Relaxed structures from a DFT study of the aqueous half-reaction [RuOF3(OH)(H2O)] + 2 e⁻ ⇌ [RuF3(OH)3]²⁻

They can include metastable forms and fragments. Learned potentials proposed many of the starting structures.

A dissolved species (3 F, 3 H, 3 O and 1 Ru atoms, charge -2, triplet), relaxed in B3LYP-D4 in a continuum of water:
10
pbc="F F F"
Ru 0.031 0.411 -0.075
F -1.569 1.535 -0.332
F 0.698 1.021 -1.876
F 0.872 2.024 0.824
O -0.898 -1.103 -0.912
O -0.585 -0.196 1.676
O 1.695 -0.566 0.104
H 1.673 -1.116 0.903
H -0.726 -1.065 -1.867
H -1.191 -0.945 1.555

A dissolved species (3 F, 3 H, 3 O and 1 Ru atoms, charge -2, triplet), relaxed in B3LYP-D4 in a continuum of water:
10
pbc="F F F"
Ru 0.142 -0.29 0.165
F -0.165 -0.837 2.033
F 1.795 0.706 0.762
F 1.21 -2.004 -0.048
O 0.59 0.218 -1.65
O -0.949 1.316 0.458
O -1.438 -1.248 -0.461
H 1.386 0.775 -1.622
H -0.366 2.017 0.792
H -2.205 -0.652 -0.428

A dissolved species (3 F, 3 H, 3 O and 1 Ru atoms, charge -2, triplet), relaxed in B3LYP-D4 in a continuum of water:
10
pbc="F F F"
Ru 0.006 0.031 0.418
F -0.795 1.233 1.842
F 1.689 0.114 1.438
F -0.537 -1.594 1.485
O 0.459 1.64 -0.591
O 0.856 -1.187 -0.871
O -1.712 -0.064 -0.472
H 1.2 -0.705 -1.641
H 0.973 1.43 -1.388
H -2.141 -0.898 -0.22

A dissolved species (3 F, 3 H, 3 O and 1 Ru atoms, charge -2, triplet), relaxed in B3LYP-D4 in a continuum of water:
10
pbc="F F F"
Ru -0.081 -0.339 0.164
F 0.599 0.304 1.865
F -0.754 -1.056 -1.51
F -0.111 -2.207 0.928
O 1.788 -0.683 -0.446
O -1.948 -0.1 0.813
O -0.129 1.48 -0.553
H 0.703 1.701 -1.003
H 2.179 0.103 -0.859
H -2.245 0.799 0.601

A dissolved species (3 F, 3 H, 3 O and 1 Ru atoms, charge -2, triplet), relaxed in B3LYP-D4 in a continuum of water:
10
pbc="F F F"
Ru 0.068 0.194 -0.101
F 1.34 0.562 1.319
F -1.208 -0.08 -1.54
F 0.093 2.156 -0.564
O -1.435 0.497 1.17
O 0.065 -1.713 0.329
O 1.574 -0.112 -1.371
H -0.631 -1.887 0.983
H 1.809 -1.054 -1.364
H -1.677 1.437 1.138

A dissolved species (3 F, 3 H, 3 O and 1 Ru atoms, charge -2, triplet), relaxed in B3LYP-D4 in a continuum of water:
10
pbc="F F F"
Ru 0.386 0.01 -0.148
F 1.942 1.307 -0.209
F 0.779 -0.376 -2.041
F 1.644 -1.471 0.402
O -0.794 1.49 -0.625
O -1.057 -1.325 -0.179
O 0.131 0.397 1.734
H 0.568 -0.3 2.25
H -1.676 1.172 -0.88
H -1.923 -0.905 -0.303

A dissolved species (3 F, 3 H, 3 O and 1 Ru atoms, charge -2, singlet), relaxed in B3LYP-D4 in a continuum of water:
10
pbc="F F F"
Ru -0.041 0.108 -0.062
F 1.614 -0.666 0.846
F 0.898 1.907 -0.46
F -1.733 0.819 -0.961
O 0.73 -0.377 -1.752
O -0.928 -1.519 0.291
O -0.533 1.02 1.557
H 1.608 -0.766 -1.593
H -0.314 -2.116 0.756
H -1.301 1.591 1.378

A dissolved species (3 F, 3 H, 3 O and 1 Ru atoms, charge -2, singlet), relaxed in B3LYP-D4 in a continuum of water:
10
pbc="F F F"
Ru -0.021 -0.067 -0.091
F 0.317 1.932 0.135
F -0.216 0.231 -2.128
F -0.348 -2.081 -0.236
O -1.922 0.216 -0.127
O 0.162 -0.297 1.771
O 1.818 -0.362 -0.568
H -2.103 1.172 -0.11
H 0.041 -1.242 1.98
H 2.272 0.496 -0.625

A dissolved species (3 F, 3 H, 3 O and 1 Ru atoms, charge -2, singlet), relaxed in B3LYP-D4 in a continuum of water:
10
pbc="F F F"
Ru -0.202 0.373 -0.127
F -1.745 1.658 -0.674
F 0.826 0.843 -1.778
F 0.85 1.932 0.569
O -1.039 -1.015 -1.065
O -0.993 0.186 1.566
O 1.233 -0.958 0.449
H 2.024 -0.78 -0.081
H -0.494 -1.819 -0.972
H -0.459 -0.419 2.113

A dissolved species (3 F, 3 H, 3 O and 1 Ru atoms, charge -2, singlet), relaxed in B3LYP-D4 in a continuum of water:
10
pbc="F F F"
Ru 0.012 0.364 -0.055
F -1.348 1.673 -0.723
F 1.005 1.081 -1.642
F 0.936 1.786 1.143
O -0.911 -1.074 -1.182
O -1.132 -0.073 1.362
O 1.455 -0.783 0.296
H 2.099 -0.302 0.85
H -0.387 -1.886 -1.113
H -1.73 -0.785 1.064

A dissolved species with 12 outer waters (3 F, 27 H, 15 O and 1 Ru atoms, charge -2, triplet), relaxed in B3LYP-D4 in a continuum of water:
46
pbc="F F F"
Ru 0.666 0.504 -0.183
F 0.078 1.216 1.581
F 2.329 1.608 0.024
F 1.618 -0.953 0.834
O 1.371 -0.153 -1.861
O -0.3 1.948 -1.093
O -0.918 -0.647 -0.297
H 0.668 -0.57 -2.405
H 0.169 2.215 -1.907
H -1.721 -0.094 -0.364
O -0.819 -1.728 -2.777
H -0.979 -1.436 -1.843
H -1.503 -1.279 -3.296
O 3.267 -2.162 -2.005
H 2.657 -1.388 -1.961
H 2.829 -2.808 -1.415
O -0.079 4.462 -0.045
H -0.247 3.535 -0.351
H -0.745 4.998 -0.501
O -1.772 -2.23 1.792
H -2.408 -1.63 2.249
H -1.441 -1.698 1.027
O 0.656 -2.173 3.058
H -0.271 -2.238 2.717
H 1.094 -1.648 2.353
O -2.883 1.468 -0.796
H -3.481 1.649 -1.535
H -1.976 1.767 -1.078
O 1.503 -3.474 -0.182
H 1.612 -4.011 0.632
H 1.462 -2.555 0.159
O 1.625 2.274 -3.332
H 2.015 2.91 -2.692
H 1.724 1.397 -2.903
O 2.491 3.952 -1.205
H 2.519 3.103 -0.703
H 1.648 4.346 -0.899
O 1.613 -4.65 2.385
H 1.293 -3.771 2.72
H 2.508 -4.744 2.745
O -2.504 1.832 1.929
H -2.813 1.792 0.998
H -1.542 1.631 1.852
O -3.463 -0.442 3.085
H -3.16 0.409 2.671
H -4.39 -0.535 2.816

A dissolved species with 12 outer waters (3 F, 27 H, 15 O and 1 Ru atoms, charge -2, triplet), relaxed in B3LYP-D4 in a continuum of water:
46
pbc="F F F"
Ru 0.047 -0.615 1.499
F -0.578 -1.116 3.301
F 1.923 -0.667 2.27
F 0.153 -2.584 1.069
O 0.796 -0.236 -0.227
O -0.114 1.295 1.902
O -1.8 -0.609 0.859
H 1.372 0.574 -0.226
H 0.704 1.626 2.308
H -2.204 0.258 1.026
O -3.702 2.329 0.424
H -2.797 2.452 0.035
H -4.183 3.143 0.213
O 4.717 -1.476 -1.02
H 5.189 -0.978 -1.704
H 3.812 -1.641 -1.398
O -2.482 2.224 2.949
H -1.599 1.927 2.619
H -3.018 2.304 2.128
O -2.651 -1.395 -1.518
H -3.619 -1.392 -1.537
H -2.392 -1.113 -0.592
O -3 -0.217 4.182
H -2.161 -0.638 3.899
H -2.93 0.681 3.781
O 4.133 0.234 1.1
H 3.342 -0.158 1.545
H 4.369 -0.402 0.383
O 0.978 -0.829 -4.12
H 1.508 -0.148 -4.562
H 0.331 -0.327 -3.564
O -0.715 0.422 -2.335
H -1.52 -0.135 -2.249
H -0.162 0.128 -1.562
O 2.177 -1.948 -1.83
H 1.865 -1.611 -2.7
H 1.67 -1.4 -1.181
O -1.115 2.541 -0.397
H -0.693 2.119 0.389
H -1.004 1.889 -1.12
O -0.975 -3.644 -1.131
H -0.548 -3.274 -0.325
H -1.63 -2.959 -1.376
O 2.488 1.913 -0.257
H 2.818 2.056 -1.156
H 3.201 1.397 0.204
